Relaxed point defects in In7Lu27ZrN35 (R3)

Each is one defect in a periodic cell, named by the atoms that it adds and removes. Nearby atoms may have rearranged, and its site needn't be the most stable one. Unless it was free, the lattice is the bulk crystal's, which may come from another functional.

One interstitial H atom (HIn7Lu27N35Zr), relaxed in r2SCAN with the lattice free:
71
Lattice="-4.4201 -7.6777 -0.0046 -8.8469 0.0039 -0.007 22.1009 12.7876 -13.5262" pbc="T T T"
In 8.84 5.114 -13.533
In 14.529 6.228 -13.509
In 17.057 8.399 -13.525
In 19.592 10.577 -13.506
In 16.414 11.691 -13.523
N 13.896 4.384 -12.192
N 10.731 5.477 -12.192
N 16.424 6.574 -12.184
N 13.259 7.673 -12.194
N 10.104 8.763 -12.193
N 15.781 9.862 -12.193
N 12.626 10.963 -12.187
Lu 10.104 3.657 -10.874
Lu 6.944 4.745 -10.869
Lu 12.63 5.841 -10.867
Lu 9.462 6.941 -10.866
Lu 15.158 8.038 -10.858
Lu 11.997 9.131 -10.866
Lu 17.682 10.228 -10.861
N 9.453 1.771 -9.477
N 6.309 2.923 -9.514
N 11.99 4.014 -9.51
N 8.837 5.111 -9.514
N 5.641 6.251 -9.479
N 11.414 7.316 -9.469
N 8.207 8.402 -9.513
Lu 2.511 2.199 -8.158
Lu 8.198 3.273 -8.151
Lu 5.681 1.09 -8.146
Lu 5.047 4.383 -8.145
Lu 10.734 5.479 -8.142
Lu 7.575 6.575 -8.133
Zr 13.253 7.669 -8.126
N 5.027 -0.736 -6.761
N 1.841 0.358 -6.813
N 7.606 1.411 -6.81
N 4.41 2.563 -6.779
N 1.257 3.652 -6.784
N 6.944 4.735 -6.774
N 3.797 5.894 -6.809
Lu 3.776 0.829 -5.482
Lu 0.021 5.021 -5.486
Lu 1.234 -1.472 -5.446
Lu -1.935 -0.37 -5.407
Lu 0.622 1.804 -5.42
Lu 6.318 2.923 -5.415
Lu 3.153 4.034 -5.417
H 4.067 -0.925 -4.344
N 0.643 -3.284 -4.045
N -2.545 -2.19 -4.035
N 3.103 -1.109 -4.021
N 0.013 -0.004 -4.036
N -3.181 1.082 -4.039
N 2.53 2.198 -4.045
N -0.638 3.282 -4.045
Lu -8.847 -5.123 -2.69
Lu -3.15 -4.009 -2.684
Lu -6.316 -2.962 -2.654
Lu -0.603 -1.835 -2.683
Lu -1.253 1.468 -2.683
Lu 1.881 0.398 -2.648
Lu -3.706 -0.715 -2.542
N -3.786 -5.849 -1.35
N -6.94 -4.755 -1.353
N -7.568 -1.457 -1.362
N -1.255 -3.656 -1.346
N -4.415 -2.557 -1.345
N -1.875 -0.363 -1.331
N -5.047 0.734 -1.346
In -10.732 -5.478 -0.008
In -8.21 -3.289 -0.009
